Relaxed structures from a DFT study of CO2 adsorbed on hydroxylated rutile SnO2(110), with 4.7 terminal OH and 4.7 bridging OH per nm²

They can include metastable forms and reference structures, such as a clean host or a free molecule. Learned potentials proposed many of the starting structures, and made any amorphous part.

A slab (CH24O110Sn48), relaxed in r2SCAN+rVV10 with the first 90 atoms held:
183
Lattice="11.7086 0 0 4.0184 10.9974 0 0 0 32" pbc="T T F"
H 0.828 0.143 5.003
H 3.453 1.976 5.006
H 6.062 3.806 5
H 8.692 5.643 5.003
H 11.317 7.475 5.007
H 13.927 9.304 5.001
O 2.922 1.295 5.444
O 5.537 3.125 5.444
O 8.164 4.962 5.444
O 10.786 6.794 5.445
O 13.402 8.622 5.445
O 4.319 10.459 5.444
H 6.565 1.755 5.693
H 9.187 3.588 5.692
H 11.807 5.422 5.694
H 2.718 7.256 5.695
H 5.341 9.089 5.694
H 7.963 10.921 5.693
O 7.095 1.01 6.107
O 9.716 2.843 6.107
O 12.337 4.676 6.109
O 3.249 6.51 6.108
O 5.871 8.343 6.108
O 8.492 10.176 6.108
O 9.669 0.12 7.24
O 12.29 1.953 7.241
O 3.202 3.786 7.242
O 5.824 5.619 7.24
O 8.445 7.452 7.241
O 11.066 9.284 7.242
Sn 2.659 1.777 7.392
Sn 5.279 3.61 7.392
Sn 7.901 5.443 7.391
Sn 10.522 7.275 7.392
Sn 13.143 9.109 7.392
Sn 4.056 10.942 7.392
Sn 8.5 1.793 7.465
Sn 11.122 3.626 7.466
Sn 2.034 5.459 7.466
Sn 4.655 7.292 7.465
Sn 7.277 9.125 7.465
Sn 9.898 10.958 7.466
O 4.719 1.633 7.638
O 7.339 3.466 7.635
O 9.961 5.299 7.638
O 12.582 7.132 7.638
O 3.494 8.965 7.635
O 6.116 10.798 7.637
O 7.262 0.776 8.745
O 9.883 2.609 8.745
O 12.504 4.442 8.746
O 3.417 6.274 8.745
O 6.038 8.107 8.745
O 8.659 9.94 8.746
O 11.658 0.071 9.449
O 2.571 1.904 9.449
O 5.192 3.738 9.449
O 7.813 5.571 9.449
O 10.434 7.403 9.45
O 13.056 9.236 9.45
Sn 1.314 0.911 10.747
O 5.114 1.058 10.712
Sn 3.936 2.744 10.747
O 7.735 2.891 10.712
Sn 6.556 4.577 10.747
O 10.356 4.724 10.713
Sn 9.178 6.41 10.747
O 12.977 6.557 10.713
Sn 11.799 8.243 10.747
O 3.89 8.39 10.713
Sn 14.42 10.076 10.748
O 6.511 10.223 10.714
Sn 7.173 0.904 10.802
Sn 9.794 2.737 10.802
Sn 12.415 4.57 10.802
Sn 3.328 6.403 10.802
Sn 5.949 8.236 10.802
Sn 8.57 10.069 10.803
O 9.226 0.759 10.857
O 11.847 2.592 10.857
O 2.76 4.425 10.857
O 5.381 6.258 10.858
O 8.002 8.091 10.858
O 10.623 9.924 10.857
O 2.657 1.782 12.054
O 5.278 3.615 12.054
O 7.899 5.448 12.054
O 10.52 7.28 12.055
O 13.141 9.114 12.055
O 4.054 10.947 12.054
O 7.124 0.975 12.848
O 9.745 2.808 12.848
O 12.365 4.64 12.848
O 3.279 6.474 12.848
O 5.898 8.307 12.848
O 8.521 10.14 12.847
O 9.642 0.163 14.044
O 12.263 1.997 14.044
O 3.177 3.83 14.045
O 5.798 5.663 14.044
O 8.418 7.494 14.045
O 11.04 9.329 14.046
Sn 11.695 0.018 14.1
Sn 2.608 1.852 14.098
Sn 5.23 3.685 14.1
Sn 7.85 5.517 14.101
Sn 10.471 7.35 14.101
Sn 13.093 9.183 14.101
Sn 5.846 0.013 14.155
O 4.667 1.698 14.187
Sn 8.468 1.845 14.153
O 7.289 3.531 14.191
Sn 11.087 3.678 14.158
O 9.909 5.363 14.19
Sn 13.709 5.511 14.153
O 12.531 7.197 14.19
Sn 4.622 7.343 14.156
O 3.443 9.029 14.19
Sn 7.242 9.175 14.152
O 6.064 10.862 14.19
O 8.609 10.009 15.447
O 7.212 0.854 15.452
O 9.83 2.68 15.455
O 12.455 4.517 15.451
O 3.366 6.347 15.451
O 5.987 8.181 15.454
O 11.607 0.143 16.155
O 2.52 1.977 16.153
O 5.147 3.81 16.157
O 7.761 5.641 16.16
O 10.384 7.474 16.156
O 13.008 9.309 16.159
O 5.057 1.116 17.241
O 7.69 2.95 17.293
O 10.305 4.782 17.254
O 12.929 6.619 17.265
O 3.84 8.449 17.265
O 6.465 10.281 17.27
Sn 1.285 0.957 17.433
Sn 3.903 2.792 17.431
Sn 6.525 4.623 17.443
Sn 9.148 6.455 17.437
Sn 11.767 8.289 17.436
Sn 14.39 10.125 17.437
Sn 7.118 0.976 17.508
Sn 9.751 2.804 17.515
Sn 12.365 4.64 17.508
Sn 3.279 6.473 17.508
Sn 5.901 8.305 17.513
Sn 8.523 10.136 17.501
O 11.828 2.63 17.646
O 10.6 9.96 17.647
O 9.195 0.797 17.675
O 2.735 4.466 17.66
O 5.356 6.296 17.665
O 7.979 8.13 17.665
O 2.688 1.744 18.791
O 5.307 3.569 18.794
O 7.932 5.406 18.8
O 10.554 7.238 18.793
O 13.178 9.072 18.8
O 4.09 10.905 18.79
H 3.219 1.002 19.207
H 5.832 2.817 19.206
H 8.455 4.667 19.227
H 11.086 6.492 19.206
H 13.71 8.317 19.202
H 4.618 10.16 19.208
O 8.296 10.649 19.449
O 6.774 1.389 19.46
O 9.555 3.318 19.459
O 12.095 5.116 19.454
O 3.013 6.961 19.457
O 5.635 8.784 19.459
H 6.125 0.744 19.79
H 11.529 4.445 19.866
H 2.487 6.28 19.901
H 5.101 8.104 19.895
H 7.832 9.956 19.939
H 9.237 2.58 19.996
O 9.347 0.527 20.94
C 12.451 10.824 21.094
O 11.556 10.112 21.281
